Relaxed structures from a DFT study of SiHCl3 adsorbed on β-Si3N4(0001) with 6.0 F and 6.0 NH per nm²

They can include metastable forms and reference structures, such as a clean host or a free molecule. Learned potentials proposed many of the starting structures, and made any amorphous part.

A slab (Cl3F9H28N60Si46), relaxed in r2SCAN+rVV10 with the first 60 atoms held:
146
Lattice="13.1581 0 0 -6.5791 11.3953 0 0 0 29" pbc="T T F"
H 10.907 0.976 5
H 6.859 1.361 5
H 1.971 1.461 5
H 4.328 4.775 5
H 0.28 5.159 5
H 8.55 5.26 5
H -2.251 8.573 5
H 6.859 8.957 5
H 1.971 9.058 5
H 4.546 1.866 5.36
H -0.657 2.727 5.36
H 9.268 3.005 5.359
H -2.033 5.664 5.36
H 5.922 6.525 5.36
H 2.689 6.803 5.359
H 4.546 9.463 5.36
H -0.657 10.323 5.36
H -3.89 10.602 5.359
N 8.772 0 6.197
Si 10.487 0.212 6.197
Si 7.731 1.379 6.197
Si 1.52 2.207 6.197
N -0.203 2.392 6.197
N 4.609 2.426 6.197
N 8.752 2.779 6.197
N 2.193 3.798 6.197
Si 3.908 4.011 6.197
Si 1.152 5.177 6.197
Si 8.099 6.006 6.197
N -1.97 6.225 6.197
N 6.376 6.191 6.197
N 2.173 6.577 6.197
N -4.386 7.597 6.197
Si -2.672 7.809 6.197
Si 7.731 8.975 6.197
Si 1.52 9.804 6.197
N -0.203 9.989 6.197
N 4.609 10.023 6.197
N -4.406 10.375 6.197
N 4.386 0 7.649
N 10.985 1.02 7.649
N 1.97 1.372 7.649
N 6.782 1.406 7.649
Si 5.059 1.591 7.649
Si -1.152 2.42 7.649
Si 9.251 3.586 7.649
N -2.193 3.799 7.649
N 4.406 4.818 7.649
N 0.203 5.205 7.649
N 8.549 5.171 7.649
Si -1.52 5.389 7.649
Si 5.427 6.218 7.649
Si 2.672 7.384 7.649
N 4.386 7.597 7.649
N -2.173 8.617 7.649
N 1.97 8.969 7.649
N 6.782 9.003 7.649
Si 5.059 9.188 7.649
Si -1.152 10.017 7.649
Si -3.908 11.183 7.649
N 8.772 0 9.104
Si 10.488 0.202 9.093
Si 7.739 1.385 9.091
Si 1.509 2.211 9.093
N -0.219 2.387 9.105
N 4.622 2.416 9.105
N 8.754 2.795 9.104
N 2.193 3.799 9.104
Si 3.909 4 9.091
Si 1.159 5.184 9.093
Si 8.089 6.009 9.091
N -1.96 6.214 9.104
N 6.361 6.184 9.105
N 2.177 6.591 9.104
N -4.386 7.597 9.104
Si -2.67 7.8 9.092
Si 7.739 8.982 9.092
Si 1.51 9.807 9.092
N -0.218 9.985 9.104
N 4.621 10.012 9.105
N -4.402 10.392 9.105
N 10.949 1.027 10.536
N 1.994 1.399 10.537
N 6.792 1.373 10.534
N 4.372 4.826 10.535
N 0.21 5.169 10.535
N 8.572 5.195 10.535
N -2.208 8.629 10.534
N 1.998 8.992 10.534
N 6.794 8.969 10.536
Si 5.076 1.593 10.574
Si -1.164 2.405 10.572
Si 9.24 3.599 10.574
Si -1.506 5.387 10.571
Si 5.421 6.203 10.574
Si 2.667 7.397 10.571
Si 5.078 9.185 10.572
Si -1.161 10.005 10.571
Si -3.914 11.2 10.572
N 4.387 0.003 10.677
N 10.961 3.797 10.678
N 4.389 7.594 10.678
N -0.145 2.348 11.947
N -1.968 6.302 11.944
N 2.105 6.54 11.944
N -0.138 9.946 11.944
N 4.619 10.096 11.948
N -4.473 10.347 11.948
Si 10.469 0.227 11.982
Si 7.729 1.335 11.974
Si 1.541 2.216 11.982
N 4.611 2.508 11.951
N 8.68 2.738 11.95
Si 3.872 4.033 11.976
Si 1.141 5.15 11.981
Si 8.136 6.025 11.976
N 6.446 6.149 11.951
Si -2.69 7.832 11.981
Si 7.727 8.953 11.982
Si 1.549 9.808 11.981
N 2.184 3.797 12.13
N -4.383 7.605 12.13
N 2.199 11.387 12.129
H 4.589 1.972 12.811
H -0.612 2.586 12.814
H 9.161 2.982 12.809
H -1.947 5.778 12.811
H 5.992 6.442 12.809
H 2.551 6.818 12.81
H 4.647 9.573 12.814
H -0.602 10.186 12.811
H -4.033 10.631 12.814
F 6.753 1.274 13.237
F 4.31 4.907 13.239
F 8.672 5.21 13.24
F 10.92 1.075 13.254
F 2.048 1.401 13.255
F 0.182 5.126 13.253
F -2.232 8.675 13.253
F 6.767 8.921 13.254
F 2.05 8.99 13.253
H 6.581 3.796 13.608
Si 6.57 3.752 15.061
Cl 4.969 2.665 15.698
Cl 8.287 2.887 15.735
Cl 6.437 5.643 15.805

A slab (Cl3F9H28N60Si46), relaxed in r2SCAN+rVV10 with the first 60 atoms held:
146
Lattice="13.1581 0 0 -6.5791 11.3953 0 0 0 29" pbc="T T F"
H 10.907 0.976 5
H 6.859 1.361 5
H 1.971 1.461 5
H 4.328 4.775 5
H 0.28 5.159 5
H 8.55 5.26 5
H -2.251 8.573 5
H 6.859 8.957 5
H 1.971 9.058 5
H 4.546 1.866 5.36
H -0.657 2.727 5.36
H 9.268 3.005 5.359
H -2.033 5.664 5.36
H 5.922 6.525 5.36
H 2.689 6.803 5.359
H 4.546 9.463 5.36
H -0.657 10.323 5.36
H -3.89 10.602 5.359
N 8.772 0 6.197
Si 10.487 0.212 6.197
Si 7.731 1.379 6.197
Si 1.52 2.207 6.197
N -0.203 2.392 6.197
N 4.609 2.426 6.197
N 8.752 2.779 6.197
N 2.193 3.798 6.197
Si 3.908 4.011 6.197
Si 1.152 5.177 6.197
Si 8.099 6.006 6.197
N -1.97 6.225 6.197
N 6.376 6.191 6.197
N 2.173 6.577 6.197
N -4.386 7.597 6.197
Si -2.672 7.809 6.197
Si 7.731 8.975 6.197
Si 1.52 9.804 6.197
N -0.203 9.989 6.197
N 4.609 10.023 6.197
N -4.406 10.375 6.197
N 4.386 0 7.649
N 10.985 1.02 7.649
N 1.97 1.372 7.649
N 6.782 1.406 7.649
Si 5.059 1.591 7.649
Si -1.152 2.42 7.649
Si 9.251 3.586 7.649
N -2.193 3.799 7.649
N 4.406 4.818 7.649
N 0.203 5.205 7.649
N 8.549 5.171 7.649
Si -1.52 5.389 7.649
Si 5.427 6.218 7.649
Si 2.672 7.384 7.649
N 4.386 7.597 7.649
N -2.173 8.617 7.649
N 1.97 8.969 7.649
N 6.782 9.003 7.649
Si 5.059 9.188 7.649
Si -1.152 10.017 7.649
Si -3.908 11.183 7.649
N 8.772 0 9.104
Si 10.489 0.202 9.093
Si 7.739 1.385 9.092
Si 1.509 2.211 9.092
N -0.219 2.386 9.104
N 4.621 2.416 9.104
N 8.756 2.794 9.104
N 2.193 3.799 9.104
Si 3.909 4.001 9.092
Si 1.16 5.184 9.092
Si 8.088 6.009 9.093
N -1.959 6.214 9.104
N 6.36 6.185 9.105
N 2.176 6.593 9.105
N -4.387 7.597 9.104
Si -2.67 7.799 9.092
Si 7.738 8.983 9.092
Si 1.51 9.807 9.093
N -0.218 9.983 9.104
N 4.621 10.012 9.104
N -4.403 10.391 9.103
N 10.95 1.026 10.538
N 1.996 1.399 10.535
N 6.794 1.372 10.536
N 4.37 4.826 10.536
N 0.213 5.17 10.534
N 8.572 5.197 10.538
N -2.209 8.625 10.536
N 1.993 8.994 10.538
N 6.792 8.971 10.537
Si 5.078 1.588 10.569
Si -1.163 2.405 10.571
Si 9.243 3.603 10.572
Si -1.504 5.387 10.57
Si 5.416 6.205 10.573
Si 2.663 7.399 10.574
Si 5.075 9.185 10.572
Si -1.162 10.002 10.57
Si -3.911 11.2 10.567
N 4.388 0 10.669
N -2.194 3.798 10.674
N 4.384 7.596 10.674
N -0.141 2.349 11.945
N 4.609 2.497 11.943
N 8.687 2.744 11.946
N 6.436 6.155 11.948
N -1.971 6.299 11.944
N 2.105 6.541 11.949
N -0.142 9.95 11.946
N 4.606 10.093 11.947
N -4.463 10.342 11.941
Si 10.463 0.228 11.982
Si 7.726 1.351 11.982
Si 1.546 2.216 11.981
Si 3.883 4.025 11.977
Si 1.145 5.147 11.98
Si 8.122 6.018 11.983
Si -2.696 7.828 11.98
Si 7.731 8.953 11.978
Si 1.545 9.813 11.983
N 8.771 -0.001 12.136
N 2.191 3.798 12.135
N -4.388 7.599 12.134
H 4.639 1.976 12.811
H -0.606 2.592 12.811
H 9.126 3.029 12.813
H -1.95 5.773 12.808
H 5.97 6.402 12.814
H 2.553 6.816 12.816
H 4.599 9.556 12.807
H -0.61 10.187 12.812
H -4.029 10.63 12.809
F 0.164 5.109 13.238
F 10.922 1.072 13.256
F 6.766 1.329 13.256
F 2.046 1.398 13.255
F 4.353 4.861 13.251
F 8.623 5.199 13.256
F -2.234 8.668 13.255
F 2.041 8.996 13.258
F 6.782 8.955 13.258
Cl 4.859 7.53 15.047
Cl 2.109 5.743 15.562
Si 3.95 6.189 16.286
Cl 5.082 4.514 16.428
H 3.816 6.801 17.611
